Relaxed structures from a DFT study of the 30° Shockley partial in ZnTe (F-43m)

They can include metastable forms and reference structures, such as a clean host or a free molecule. Learned potentials proposed many of the starting structures, and made any amorphous part.

A clean dipole's atoms and cell (144 Te and 144 Zn atoms), relaxed in r2SCAN:
288
Lattice="23.1096 -21.2118 0.8927 21.9467 21.2118 -1.0355 0 0 8.6483" pbc="T T T"
Te 13.479 10.129 -0.452
Zn 30.994 11.068 -0.493
Zn 28.526 7.526 -0.367
Te 28.511 10.155 -0.382
Zn 15.987 11.001 -0.355
Te 18.541 6.609 -0.304
Te 26.052 6.615 -0.295
Zn 21.035 7.486 -0.28
Te 21.015 10.135 -0.303
Zn 23.513 11.022 -0.31
Te 16.014 13.669 -0.341
Te 23.521 13.665 -0.278
Zn 18.529 14.54 -0.274
Zn 26.022 14.564 -0.326
Te 23.64 3.077 -0.192
Zn 18.6 3.956 -0.229
Zn 26.107 3.977 -0.223
Te 18.585 17.198 -0.187
Te 26.053 17.199 -0.242
Zn 21.108 18.095 -0.17
Zn 16.314 0.425 -0.063
Zn 23.794 0.434 -0.058
Zn 31.229 0.499 -0.056
Te 13.87 -0.468 0.043
Te 28.799 -0.464 -0.04
Te 26.482 -3.99 0.104
Zn 28.975 -3.118 0.143
Zn 13.957 -3.104 0.177
Te 31.59 -7.518 0.271
Te 34.117 -3.922 0.266
Zn 11.547 -6.655 0.369
Zn 34.093 -6.619 0.353
Te 11.52 -4.052 0.38
Te 9.05 -7.528 0.58
Zn 36.656 -3.139 0.624
Zn 6.61 -3.093 0.718
Te 44.353 -0.459 0.879
Te 36.906 -0.448 0.924
Zn 41.904 0.461 0.941
Te 6.691 -0.47 0.957
Zn 4.268 0.441 0.954
Te 4.586 3.084 1.303
Zn 37.273 4.102 1.348
Zn 7.164 3.889 1.428
Te 37.272 6.711 1.422
Te 7.19 6.571 1.504
Zn 34.724 0.733 1.556
Te 34.762 3.289 1.632
Zn 32.251 7.586 1.644
Zn 9.711 7.429 1.658
Te 32.255 10.2 1.652
Zn 12.221 11.017 1.694
Te 12.319 3.011 1.774
Te 14.761 6.596 1.783
Te 29.79 6.645 1.789
Zn 17.261 7.474 1.847
Te 17.252 10.134 1.815
Te 24.765 10.138 1.848
Zn 27.255 11.036 1.79
Te 27.255 13.666 1.823
Te 19.888 3.083 1.95
Te 27.368 3.08 1.946
Zn 14.8 3.929 1.863
Zn 29.811 4.017 1.857
Te 22.304 6.609 1.888
Zn 24.79 7.498 1.867
Zn 19.757 11.01 1.858
Te 19.775 13.664 1.886
Zn 22.283 14.552 1.893
Zn 24.842 18.103 1.94
Te 10.194 -0.603 1.96
Zn 22.369 3.964 1.959
Te 22.329 17.199 1.978
Te 25.062 -0.46 2.119
Te 17.591 -0.448 2.114
Te 32.525 -0.445 2.131
Zn 20.055 0.438 2.098
Zn 27.527 0.441 2.103
Te 20.186 -18.11 2.234
Zn 22.705 -17.213 2.195
Te 22.713 -3.977 2.242
Zn 25.202 -3.108 2.25
Zn 12.555 0.36 2.217
Te 22.774 -14.566 2.291
Zn 25.29 -13.695 2.303
Te 25.306 -11.04 2.336
Zn 20.311 -10.133 2.341
Te 20.28 -7.493 2.327
Zn 22.774 -6.623 2.31
Te 15.228 -3.983 2.34
Te 30.275 -3.984 2.33
Zn 17.695 -3.09 2.257
Zn 17.828 -13.634 2.357
Te 17.812 -11.005 2.395
Zn 27.819 -10.187 2.386
Te 27.807 -7.523 2.353
Zn 30.31 -6.656 2.416
Zn 15.272 -6.613 2.402
Zn 32.781 -3.127 2.379
Te 32.834 -11.098 2.503
Zn 12.808 -10.147 2.525
Te 12.798 -7.532 2.521
Te 35.351 -7.511 2.537
Zn 10.293 -3.097 2.582
Zn 37.87 -6.669 2.709
Zn 7.802 -6.642 2.765
Te 37.926 -3.995 2.787
Te 7.81 -4.029 2.852
Zn 40.465 -3.125 2.874
Te 3.002 -0.455 3.109
Te 40.634 -0.461 3.084
Zn 38.212 0.512 3.113
Zn 0.558 0.454 3.199
Zn 8.161 0.332 3.252
Te 38.429 3.128 3.483
Te 8.431 3.005 3.608
Zn 36.024 7.582 3.605
Zn 33.468 4.13 3.814
Te 10.972 6.534 3.843
Te 33.52 6.732 3.79
Zn 30.994 11.068 3.831
Zn 10.981 3.836 3.878
Zn 13.47 7.449 3.927
Te 13.479 10.128 3.872
Te 28.511 10.155 3.942
Te 31.071 3.119 4.023
Te 18.541 6.609 4.021
Te 26.052 6.615 4.029
Zn 21.035 7.486 4.044
Zn 28.526 7.526 3.957
Te 21.015 10.135 4.021
Zn 15.987 11.001 3.969
Zn 23.513 11.022 4.015
Te 16.014 13.669 3.983
Te 23.521 13.665 4.046
Zn 26.022 14.564 3.999
Te 16.115 3.074 4.052
Te 23.64 3.077 4.132
Zn 18.6 3.956 4.095
Zn 26.107 3.977 4.101
Zn 18.529 14.54 4.05
Te 18.585 17.198 4.137
Te 26.053 17.199 4.082
Zn 21.108 18.095 4.154
Te 23.923 -18.113 4.347
Te 28.799 -0.464 4.284
Te 21.323 -0.449 4.273
Zn 16.314 0.425 4.261
Zn 23.794 0.434 4.266
Zn 31.229 0.499 4.269
Zn 18.992 -17.189 4.411
Zn 26.462 -17.236 4.36
Te 18.963 -3.972 4.424
Te 26.482 -3.99 4.428
Zn 21.442 -3.094 4.394
Te 13.87 -0.468 4.367
Te 19.04 -14.551 4.505
Te 26.526 -14.58 4.463
Zn 21.547 -13.671 4.461
Te 21.552 -11.026 4.499
Zn 24.057 -10.157 4.496
Te 24.036 -7.506 4.477
Zn 19.019 -6.612 4.489
Zn 26.537 -6.647 4.504
Zn 13.957 -3.104 4.501
Zn 28.975 -3.118 4.467
Zn 29.058 -13.743 4.551
Te 29.074 -11.071 4.558
Zn 31.584 -10.199 4.649
Zn 16.56 -10.125 4.567
Te 16.533 -7.494 4.558
Te 31.59 -7.518 4.596
Te 34.117 -3.922 4.59
Te 14.068 -11.013 4.672
Zn 11.547 -6.655 4.693
Zn 34.093 -6.619 4.677
Te 11.52 -4.052 4.704
Te 9.05 -7.528 4.904
Zn 36.656 -3.139 4.948
Zn 6.609 -3.093 5.043
Te 44.353 -0.459 5.203
Te 36.906 -0.448 5.248
Te 6.691 -0.47 5.282
Zn 4.268 0.441 5.278
Zn 41.904 0.461 5.265
Te 4.585 3.084 5.627
Zn 37.273 4.102 5.672
Te 37.272 6.711 5.746
Zn 7.164 3.889 5.752
Te 7.19 6.571 5.829
Zn 34.724 0.733 5.88
Te 34.762 3.289 5.956
Zn 9.711 7.429 5.982
Zn 32.251 7.586 5.968
Te 32.255 10.2 5.977
Zn 12.221 11.017 6.018
Te 12.318 3.011 6.098
Te 14.761 6.596 6.107
Te 29.79 6.645 6.113
Te 17.252 10.134 6.139
Zn 27.255 11.036 6.114
Te 27.255 13.666 6.147
Zn 14.8 3.929 6.187
Zn 29.811 4.017 6.181
Te 22.304 6.609 6.212
Zn 17.261 7.474 6.171
Zn 24.79 7.498 6.191
Te 24.765 10.138 6.172
Zn 19.757 11.01 6.182
Te 19.775 13.664 6.21
Zn 22.283 14.552 6.217
Te 10.194 -0.603 6.283
Te 19.888 3.083 6.274
Te 27.368 3.08 6.27
Zn 22.369 3.964 6.283
Te 22.329 17.199 6.303
Zn 24.842 18.103 6.264
Te 25.062 -0.46 6.443
Te 17.59 -0.448 6.439
Zn 20.055 0.438 6.422
Zn 27.527 0.441 6.428
Zn 22.705 -17.213 6.519
Te 32.525 -0.445 6.455
Zn 12.555 0.361 6.541
Te 20.186 -18.11 6.558
Te 22.774 -14.566 6.615
Zn 25.29 -13.695 6.627
Zn 22.774 -6.623 6.634
Te 22.713 -3.977 6.566
Zn 17.695 -3.09 6.581
Zn 25.202 -3.108 6.574
Zn 17.828 -13.635 6.681
Te 17.812 -11.005 6.719
Te 25.306 -11.04 6.66
Zn 27.819 -10.187 6.711
Zn 20.311 -10.133 6.665
Te 20.28 -7.493 6.651
Te 27.807 -7.523 6.677
Zn 30.31 -6.656 6.74
Zn 15.272 -6.613 6.727
Te 15.228 -3.983 6.664
Te 30.275 -3.984 6.654
Zn 32.781 -3.127 6.704
Te 32.834 -11.098 6.828
Zn 12.808 -10.147 6.85
Te 12.798 -7.532 6.845
Te 35.351 -7.511 6.861
Zn 10.293 -3.098 6.906
Zn 37.87 -6.669 7.033
Zn 7.802 -6.642 7.089
Te 37.926 -3.995 7.111
Te 7.81 -4.029 7.176
Zn 40.465 -3.125 7.198
Te 3.002 -0.455 7.433
Te 40.634 -0.461 7.408
Zn 38.212 0.512 7.437
Zn 0.558 0.454 7.524
Zn 8.162 0.332 7.577
Te 38.429 3.128 7.807
Te 8.431 3.005 7.932
Zn 36.024 7.582 7.929
Zn 33.468 4.13 8.138
Te 33.52 6.732 8.114
Zn 10.981 3.836 8.202
Te 10.972 6.534 8.167
Te 31.071 3.119 8.348
Zn 13.47 7.449 8.251
Te 16.115 3.074 8.376
Te 21.323 -0.449 8.597
Te 23.923 -18.113 8.672
Zn 18.992 -17.189 8.736
Zn 26.462 -17.236 8.684
Te 18.963 -3.972 8.748
Zn 21.442 -3.094 8.719
Te 19.04 -14.551 8.829
Te 26.526 -14.58 8.787
Zn 21.547 -13.671 8.785
Te 21.553 -11.026 8.823
Zn 24.057 -10.157 8.82
Te 24.036 -7.506 8.801
Zn 19.019 -6.612 8.813
Zn 26.537 -6.647 8.828
Zn 29.058 -13.743 8.875
Te 29.074 -11.071 8.882
Zn 16.56 -10.125 8.891
Te 16.533 -7.494 8.882
Te 14.068 -11.013 8.996
Zn 31.584 -10.199 8.973

A clean dipole's atoms and cell (144 Te and 144 Zn atoms), relaxed in r2SCAN:
288
Lattice="23.217 -21.2156 1.087 21.8367 21.2156 -1.2318 0 0 8.6483" pbc="T T T"
Zn 14.37 10.984 -0.481
Zn 29.375 11.081 -0.538
Te 14.395 13.656 -0.477
Te 29.374 13.704 -0.501
Te 16.91 6.577 -0.411
Te 24.439 6.623 -0.362
Zn 19.404 7.467 -0.368
Zn 26.912 7.534 -0.423
Te 19.392 10.123 -0.405
Te 26.892 10.168 -0.446
Zn 21.888 11.018 -0.397
Te 21.904 13.667 -0.379
Zn 16.908 14.528 -0.396
Zn 24.403 14.571 -0.405
Zn 24.505 3.982 -0.272
Te 24.443 17.215 -0.337
Zn 19.481 18.088 -0.297
Zn 22.24 0.437 -0.059
Zn 29.675 0.511 -0.064
Te 19.785 -0.461 -0.034
Te 27.248 -0.45 -0.044
Te 24.956 -3.975 0.143
Zn 19.921 -3.102 0.14
Zn 14.744 0.353 0.063
Te 17.456 -3.996 0.219
Zn 27.443 -3.101 0.167
Te 32.595 -3.917 0.294
Te 15.042 -7.545 0.403
Zn 32.582 -6.614 0.393
Zn 12.517 -3.103 0.465
Zn 10.039 -6.633 0.632
Te 10.031 -4.021 0.721
Zn 35.134 -3.145 0.666
Te 40.178 -4.026 0.762
Zn 5.111 -3.089 0.841
Te 42.824 -0.468 0.916
Te 5.194 -0.438 0.946
Te 35.366 -0.453 0.955
Zn 40.365 0.445 0.968
Zn 2.741 0.461 1.029
Zn 10.335 0.341 1.067
Te 40.545 3.088 1.176
Zn 5.497 3.987 1.252
Zn 35.684 4.101 1.327
Te 10.586 3.015 1.4
Te 35.666 6.709 1.399
Zn 8.085 7.48 1.436
Zn 33.174 0.735 1.543
Te 33.175 3.293 1.589
Te 13.117 6.529 1.64
Zn 30.64 7.595 1.601
Te 30.635 10.212 1.609
Zn 13.138 3.832 1.684
Te 28.18 6.656 1.736
Zn 15.618 7.428 1.734
Te 15.625 10.1 1.692
Zn 25.637 11.048 1.723
Te 25.644 13.687 1.747
Zn 28.138 14.596 1.676
Zn 28.217 4.026 1.816
Te 20.685 6.604 1.804
Zn 23.169 7.499 1.796
Te 23.148 10.144 1.764
Zn 18.128 10.989 1.752
Te 18.153 13.65 1.766
Zn 20.659 14.544 1.788
Zn 23.219 18.107 1.839
Te 18.275 3.059 1.867
Te 25.776 3.09 1.901
Zn 20.751 3.954 1.894
Te 20.709 17.197 1.856
Te 23.514 -0.452 2.121
Te 30.976 -0.438 2.127
Zn 18.504 0.415 2.108
Zn 25.971 0.453 2.096
Te 16.064 -0.479 2.217
Te 26.177 -18.105 2.316
Te 21.195 -3.982 2.311
Zn 23.672 -3.097 2.289
Zn 21.212 -17.217 2.351
Te 21.275 -14.573 2.426
Te 28.772 -14.57 2.425
Zn 23.78 -13.682 2.402
Te 23.797 -11.031 2.425
Zn 26.299 -10.153 2.437
Te 26.288 -7.496 2.404
Zn 21.26 -6.625 2.396
Zn 28.79 -6.632 2.45
Te 28.747 -3.964 2.355
Zn 16.181 -3.114 2.377
Zn 31.254 -3.117 2.404
Zn 16.336 -13.659 2.518
Te 31.317 -11.059 2.521
Zn 18.808 -10.145 2.471
Te 18.776 -7.511 2.453
Te 16.318 -11.038 2.556
Zn 33.828 -10.198 2.632
Te 33.84 -7.512 2.579
Zn 13.791 -6.663 2.574
Te 13.746 -4.06 2.586
Zn 11.3 -10.137 2.72
Te 11.289 -7.522 2.77
Zn 36.36 -6.68 2.765
Te 36.406 -4.004 2.831
Zn 8.83 -3.082 2.911
Zn 38.943 -3.138 2.927
Te 6.326 -3.989 2.984
Te 8.883 -0.455 3.116
Te 39.095 -0.472 3.115
Zn 44.08 0.448 3.089
Zn 6.455 0.453 3.112
Zn 36.668 0.503 3.139
Te 1.489 -0.451 3.181
Te 6.739 3.101 3.414
Zn 39.349 4.009 3.353
Te 36.842 3.124 3.462
Zn 9.316 3.9 3.543
Te 9.331 6.582 3.609
Zn 34.416 7.586 3.583
Te 31.912 6.739 3.747
Te 11.862 10.114 3.726
Zn 31.878 4.137 3.771
Zn 11.854 7.428 3.777
Zn 14.37 10.984 3.843
Zn 29.375 11.081 3.786
Te 14.395 13.656 3.847
Te 29.374 13.704 3.823
Te 14.478 3 3.909
Te 16.91 6.577 3.913
Zn 26.912 7.534 3.902
Te 19.392 10.123 3.919
Te 26.892 10.168 3.878
Zn 21.888 11.018 3.927
Te 21.904 13.667 3.946
Zn 16.908 14.528 3.928
Zn 24.403 14.571 3.919
Te 29.483 3.128 3.986
Zn 16.957 3.914 4
Te 24.439 6.623 3.962
Zn 19.404 7.467 3.956
Te 24.443 17.215 3.987
Zn 19.481 18.088 4.027
Te 12.389 -0.618 4.144
Te 22.04 3.078 4.075
Zn 24.505 3.982 4.052
Te 19.785 -0.461 4.29
Te 27.248 -0.45 4.28
Zn 22.24 0.437 4.265
Zn 29.675 0.51 4.26
Zn 14.744 0.353 4.387
Te 22.43 -18.117 4.503
Zn 24.945 -17.216 4.484
Te 17.456 -3.996 4.544
Te 24.956 -3.975 4.467
Zn 19.921 -3.102 4.465
Zn 27.443 -3.101 4.492
Te 25.017 -14.565 4.56
Zn 20.048 -13.678 4.597
Zn 27.532 -13.687 4.585
Te 20.051 -11.038 4.626
Te 27.555 -11.026 4.605
Zn 22.546 -10.151 4.588
Te 22.524 -7.505 4.561
Te 30.072 -7.49 4.628
Zn 17.515 -6.627 4.619
Zn 25.015 -6.627 4.556
Te 32.595 -3.917 4.618
Te 17.549 -14.574 4.665
Zn 15.066 -10.162 4.73
Zn 30.069 -10.165 4.67
Te 15.042 -7.545 4.728
Zn 32.582 -6.614 4.717
Zn 12.517 -3.103 4.79
Te 12.56 -11.014 4.862
Zn 10.039 -6.633 4.956
Te 10.031 -4.021 5.045
Zn 35.134 -3.145 4.99
Te 40.178 -4.026 5.086
Zn 5.111 -3.089 5.165
Te 42.824 -0.468 5.24
Te 35.366 -0.453 5.279
Te 5.194 -0.438 5.27
Zn 40.365 0.445 5.292
Zn 10.335 0.342 5.391
Zn 2.741 0.461 5.353
Te 40.545 3.088 5.5
Zn 5.497 3.987 5.576
Te 10.586 3.015 5.724
Zn 35.684 4.101 5.652
Te 35.666 6.709 5.723
Zn 8.085 7.48 5.76
Zn 33.174 0.735 5.868
Te 33.175 3.293 5.913
Zn 30.64 7.595 5.925
Te 30.635 10.212 5.933
Zn 13.138 3.832 6.008
Te 13.117 6.529 5.964
Te 15.625 10.1 6.016
Zn 25.637 11.048 6.047
Zn 28.138 14.596 6.001
Zn 28.217 4.026 6.141
Te 20.685 6.604 6.128
Te 28.18 6.656 6.06
Zn 15.618 7.428 6.058
Zn 23.169 7.499 6.12
Te 23.148 10.144 6.088
Zn 18.128 10.989 6.076
Te 18.153 13.65 6.091
Te 25.644 13.687 6.071
Zn 20.659 14.544 6.112
Te 18.275 3.059 6.191
Te 25.776 3.09 6.226
Zn 20.751 3.954 6.218
Te 20.709 17.197 6.18
Zn 23.219 18.107 6.163
Te 23.514 -0.452 6.445
Zn 18.504 0.415 6.433
Zn 25.971 0.453 6.42
Te 16.064 -0.479 6.542
Te 30.976 -0.438 6.451
Te 26.177 -18.105 6.64
Te 21.195 -3.982 6.635
Zn 23.672 -3.097 6.613
Zn 21.213 -17.217 6.675
Te 21.275 -14.573 6.75
Te 28.772 -14.57 6.749
Zn 23.78 -13.682 6.726
Te 23.797 -11.031 6.75
Te 26.288 -7.496 6.728
Zn 21.26 -6.625 6.72
Te 28.747 -3.965 6.68
Zn 16.181 -3.114 6.701
Zn 31.254 -3.117 6.728
Zn 16.336 -13.659 6.842
Te 31.317 -11.059 6.845
Zn 26.299 -10.153 6.762
Zn 18.808 -10.145 6.795
Te 18.776 -7.511 6.777
Zn 28.79 -6.632 6.774
Te 16.318 -11.038 6.88
Te 33.84 -7.512 6.904
Zn 13.791 -6.663 6.898
Te 13.746 -4.06 6.91
Zn 33.828 -10.198 6.956
Zn 11.3 -10.137 7.044
Te 11.289 -7.522 7.094
Zn 36.36 -6.68 7.09
Te 36.406 -4.004 7.155
Zn 8.83 -3.082 7.235
Te 6.326 -3.989 7.308
Zn 38.943 -3.138 7.251
Te 8.884 -0.454 7.44
Te 39.095 -0.472 7.439
Zn 44.08 0.448 7.413
Zn 6.456 0.453 7.436
Te 1.489 -0.451 7.505
Zn 36.668 0.503 7.463
Te 6.739 3.101 7.738
Zn 39.349 4.009 7.677
Te 36.841 3.124 7.787
Zn 9.316 3.9 7.867
Te 9.331 6.582 7.933
Zn 34.416 7.586 7.907
Zn 31.878 4.137 8.095
Te 31.912 6.739 8.071
Zn 11.854 7.428 8.101
Te 11.862 10.114 8.05
Te 14.478 3 8.233
Te 29.483 3.128 8.31
Zn 16.957 3.914 8.324
Te 22.04 3.078 8.399
Te 12.389 -0.618 8.468
Te 22.43 -18.117 8.827
Zn 24.945 -17.216 8.809
Te 25.017 -14.565 8.884
Zn 20.048 -13.679 8.921
Zn 27.532 -13.687 8.91
Te 27.555 -11.026 8.929
Zn 22.546 -10.151 8.913
Te 22.524 -7.505 8.885
Zn 17.515 -6.627 8.943
Zn 25.015 -6.627 8.881
Te 17.549 -14.574 8.989
Te 20.051 -11.038 8.95
Zn 30.069 -10.165 8.995
Te 30.073 -7.49 8.953
Zn 15.066 -10.162 9.055
Te 12.56 -11.014 9.186

A clean dipole's atoms and cell (142 Te and 142 Zn atoms, net moment 1 μB), relaxed in r2SCAN:
284
Lattice="23.0256 -21.1155 1.1112 21.7445 21.1155 -1.2762 0 0 8.6483" pbc="T T T"
Zn 29.244 10.981 -0.57
Te 26.759 10.099 -0.478
Zn 14.303 11.001 -0.516
Te 14.324 13.647 -0.519
Te 29.262 13.64 -0.53
Te 24.298 6.57 -0.384
Zn 19.268 7.399 -0.392
Zn 26.794 7.447 -0.449
Te 19.272 10.05 -0.436
Zn 21.769 10.944 -0.428
Te 21.795 13.593 -0.416
Zn 16.829 14.507 -0.437
Zn 24.281 14.48 -0.441
Te 24.356 17.126 -0.375
Zn 24.388 3.925 -0.28
Zn 19.4 18.025 -0.342
Zn 22.068 0.424 -0.086
Te 27.096 -0.434 -0.034
Zn 29.654 0.373 -0.013
Zn 19.767 -3.094 0.134
Zn 27.294 -3.061 0.149
Zn 13.806 0.074 0.146
Te 17.277 -3.947 0.23
Zn 17.376 -6.585 0.321
Te 32.383 -3.826 0.278
Zn 32.367 -6.464 0.375
Te 14.886 -7.443 0.491
Zn 12.326 -2.321 0.534
Zn 9.996 -6.571 0.647
Zn 34.908 -2.906 0.633
Te 39.925 -3.969 0.738
Te 10.087 -3.889 0.727
Zn 10.995 0.107 0.767
Zn 5.094 -3.108 0.856
Te 42.597 -0.441 0.887
Te 34.957 -0.301 0.914
Zn 40.083 0.446 0.923
Te 5.33 -0.462 0.99
Zn 2.828 0.451 1.037
Te 40.287 3.094 1.145
Zn 5.49 3.972 1.214
Te 10.608 2.836 1.277
Zn 35.349 3.974 1.31
Te 35.424 6.628 1.385
Zn 8.051 7.481 1.375
Te 32.958 2.99 1.543
Zn 13.014 3.906 1.579
Te 13.047 6.532 1.599
Zn 30.502 7.434 1.562
Te 30.468 10.09 1.576
Zn 28.004 14.482 1.64
Te 28.018 6.57 1.709
Zn 15.549 7.433 1.7
Te 15.544 10.079 1.656
Te 23.021 10.08 1.732
Zn 18.044 10.963 1.719
Zn 25.511 10.959 1.689
Te 18.071 13.606 1.727
Te 25.523 13.606 1.709
Te 18.108 3.041 1.847
Zn 28.128 3.915 1.808
Te 20.546 6.559 1.779
Zn 23.05 7.435 1.772
Zn 20.565 14.489 1.751
Te 20.643 17.133 1.813
Zn 23.134 18.023 1.802
Te 25.622 3.054 1.893
Zn 20.622 3.923 1.879
Te 15.76 -0.501 2.04
Zn 18.293 0.421 2.033
Te 23.307 -0.444 2.109
Zn 25.832 0.417 2.109
Te 30.981 -0.3 2.168
Te 26.016 -18.024 2.316
Te 21.016 -3.947 2.306
Te 28.58 -3.907 2.332
Zn 23.519 -3.076 2.274
Zn 21.026 -17.145 2.361
Te 21.101 -14.5 2.443
Te 28.573 -14.507 2.414
Zn 23.589 -13.617 2.406
Te 23.617 -10.974 2.43
Zn 26.113 -10.085 2.427
Te 26.108 -7.445 2.391
Zn 21.099 -6.589 2.405
Zn 28.614 -6.542 2.429
Zn 16.071 -3.102 2.429
Zn 31.083 -2.896 2.391
Te 31.103 -10.991 2.497
Zn 18.635 -10.102 2.497
Te 18.605 -7.456 2.483
Te 13.541 -3.821 2.55
Zn 16.144 -13.6 2.555
Te 16.142 -10.943 2.614
Zn 33.596 -10.078 2.619
Te 33.605 -7.428 2.563
Zn 13.617 -6.531 2.621
Zn 11.196 -10.142 2.737
Zn 36.102 -6.541 2.748
Te 11.179 -7.488 2.79
Te 36.15 -3.899 2.801
Zn 8.786 -3.099 2.882
Zn 38.666 -3.069 2.903
Te 9.243 -0.483 2.939
Te 6.321 -3.986 2.997
Te 38.824 -0.429 3.07
Zn 6.664 0.431 3.105
Zn 36.276 0.409 3.097
Zn 43.849 0.444 3.065
Te 1.586 -0.445 3.192
Zn 39.041 3.976 3.325
Te 6.772 3.065 3.361
Te 36.59 3.08 3.444
Zn 9.3 3.885 3.392
Te 9.306 6.534 3.528
Zn 34.197 7.488 3.562
Zn 31.833 3.922 3.718
Te 31.736 6.587 3.713
Zn 11.793 7.437 3.742
Te 11.809 10.09 3.69
Te 26.735 10.074 3.846
Zn 29.22 10.929 3.753
Zn 14.303 10.992 3.81
Te 14.323 13.64 3.806
Te 29.2 13.574 3.793
Te 14.317 3.002 3.867
Te 16.795 6.555 3.889
Te 24.284 6.558 3.94
Zn 19.303 7.435 3.934
Zn 26.78 7.427 3.875
Te 19.288 10.077 3.888
Zn 21.785 10.961 3.896
Te 21.808 13.607 3.908
Zn 16.827 14.503 3.888
Zn 24.297 14.491 3.882
Te 24.374 17.138 3.949
Te 29.338 3.048 3.974
Zn 16.837 3.922 3.981
Zn 24.377 3.913 4.045
Zn 19.396 18.022 3.983
Te 21.867 3.048 4.061
Te 19.486 -0.448 4.265
Te 27.105 -0.434 4.286
Zn 22.02 0.415 4.25
Zn 29.661 0.376 4.312
Zn 15.069 0.546 4.281
Te 24.779 -3.942 4.449
Te 22.273 -18.026 4.514
Zn 24.765 -17.137 4.488
Zn 24.85 -6.579 4.545
Zn 19.776 -3.073 4.459
Zn 27.295 -3.061 4.472
Te 24.834 -14.497 4.565
Zn 19.86 -13.622 4.616
Zn 27.328 -13.609 4.577
Te 19.878 -10.975 4.649
Te 27.362 -10.968 4.596
Zn 22.369 -10.102 4.594
Te 22.35 -7.459 4.564
Te 29.874 -7.43 4.609
Te 17.293 -3.964 4.572
Te 32.382 -3.824 4.602
Te 17.378 -14.487 4.696
Zn 29.865 -10.076 4.653
Zn 17.359 -6.607 4.652
Zn 32.366 -6.462 4.698
Zn 14.891 -10.044 4.779
Te 14.841 -7.369 4.81
Te 12.434 -10.974 4.889
Zn 12.441 -3.658 4.862
Zn 9.921 -6.688 4.972
Te 9.911 -4.041 5.049
Zn 34.906 -2.904 4.957
Te 39.923 -3.972 5.063
Zn 5.112 -3.081 5.178
Te 42.588 -0.444 5.214
Te 34.959 -0.3 5.238
Zn 40.077 0.447 5.249
Zn 9.799 0.556 5.238
Te 5.403 -0.442 5.29
Zn 2.875 0.445 5.347
Te 40.285 3.094 5.473
Zn 5.509 3.966 5.537
Te 10.542 3.018 5.605
Zn 35.35 3.974 5.632
Te 35.425 6.628 5.705
Zn 8.067 7.447 5.704
Te 32.959 2.991 5.864
Te 13.036 6.491 5.934
Zn 30.502 7.435 5.89
Te 30.467 10.091 5.905
Zn 13.103 3.833 6.045
Te 28.019 6.571 6.034
Zn 15.53 7.422 6.04
Te 15.54 10.071 5.986
Zn 18.04 10.959 6.046
Zn 25.509 10.953 6.017
Te 25.518 13.6 6.039
Zn 27.998 14.47 5.975
Zn 28.129 3.916 6.133
Te 20.543 6.552 6.108
Zn 23.047 7.43 6.101
Te 23.018 10.075 6.059
Te 18.071 13.603 6.052
Zn 20.565 14.489 6.073
Te 20.644 17.133 6.136
Zn 23.136 18.026 6.121
Te 18.094 3.032 6.172
Te 25.624 3.054 6.216
Zn 20.615 3.913 6.21
Te 23.319 -0.446 6.417
Zn 18.207 0.405 6.435
Zn 25.841 0.417 6.426
Te 30.982 -0.299 6.495
Te 26.031 -18.027 6.637
Te 21.019 -3.95 6.627
Zn 23.52 -3.079 6.598
Te 15.627 -0.46 6.596
Zn 21.022 -17.143 6.687
Te 28.58 -14.512 6.734
Zn 23.586 -13.615 6.732
Te 26.107 -7.443 6.717
Zn 21.101 -6.591 6.721
Te 28.578 -3.904 6.656
Zn 16.039 -3.078 6.69
Zn 31.083 -2.895 6.715
Te 21.099 -14.498 6.769
Te 23.615 -10.972 6.756
Te 31.109 -11.013 6.822
Zn 18.637 -10.107 6.821
Zn 26.111 -10.083 6.753
Te 18.607 -7.463 6.805
Zn 28.612 -6.538 6.754
Zn 16.144 -13.599 6.869
Te 16.14 -10.942 6.916
Zn 33.593 -10.076 6.939
Te 33.603 -7.427 6.885
Zn 13.623 -6.545 7.036
Zn 11.196 -10.142 7.071
Te 11.179 -7.489 7.122
Zn 36.102 -6.541 7.07
Te 36.149 -3.9 7.125
Te 13.558 -3.839 7.147
Zn 38.665 -3.069 7.227
Te 6.307 -4 7.324
Zn 8.769 -3.128 7.269
Te 38.821 -0.429 7.396
Zn 36.275 0.411 7.423
Zn 43.858 0.443 7.38
Te 9.114 -0.505 7.469
Te 1.599 -0.442 7.499
Zn 6.587 0.448 7.514
Te 6.763 3.076 7.705
Zn 39.038 3.984 7.65
Te 36.589 3.083 7.769
Zn 9.304 3.873 7.816
Te 9.307 6.528 7.888
Zn 34.196 7.476 7.886
Zn 31.832 3.912 8.044
Te 31.735 6.577 8.037
Te 11.807 10.101 8.01
Zn 11.791 7.453 8.06
Te 14.258 2.785 8.228
Te 16.761 6.478 8.21
Te 29.336 3.045 8.298
Zn 16.775 3.811 8.312
Te 21.881 3.055 8.384
Te 19.556 -0.46 8.561
Te 22.276 -18.027 8.835
Zn 24.768 -17.139 8.805
Te 24.778 -3.941 8.775
Te 24.836 -14.498 8.885
Zn 19.858 -13.622 8.942
Zn 27.33 -13.612 8.897
Te 27.364 -10.97 8.917
Zn 22.366 -10.098 8.92
Te 22.344 -7.456 8.89
Te 29.875 -7.43 8.93
Zn 24.846 -6.578 8.871
Te 17.372 -14.478 9.02
Te 19.875 -10.975 8.976
Zn 29.866 -10.075 8.968
Zn 14.908 -10.102 9.104
Te 12.436 -10.99 9.213

The stacking fault alone (6 Te and 6 Zn atoms), relaxed in r2SCAN:
12
Lattice="3.7448 0 2.1621 -1.2483 21.2182 -2.1621 0 0 4.3242" pbc="T T T"
Zn 1.872 7.519 1.081
Te 1.872 10.167 1.081
Zn -0.624 14.581 1.081
Te -0.624 17.228 1.081
Zn 1.872 18.116 1.081
Te 1.872 20.773 1.081
Zn 0.624 0.448 3.243
Te 0.624 3.103 3.243
Zn 3.12 3.99 3.243
Te 3.12 6.636 3.243
Zn 0.624 11.05 3.243
Te 0.624 13.698 3.243
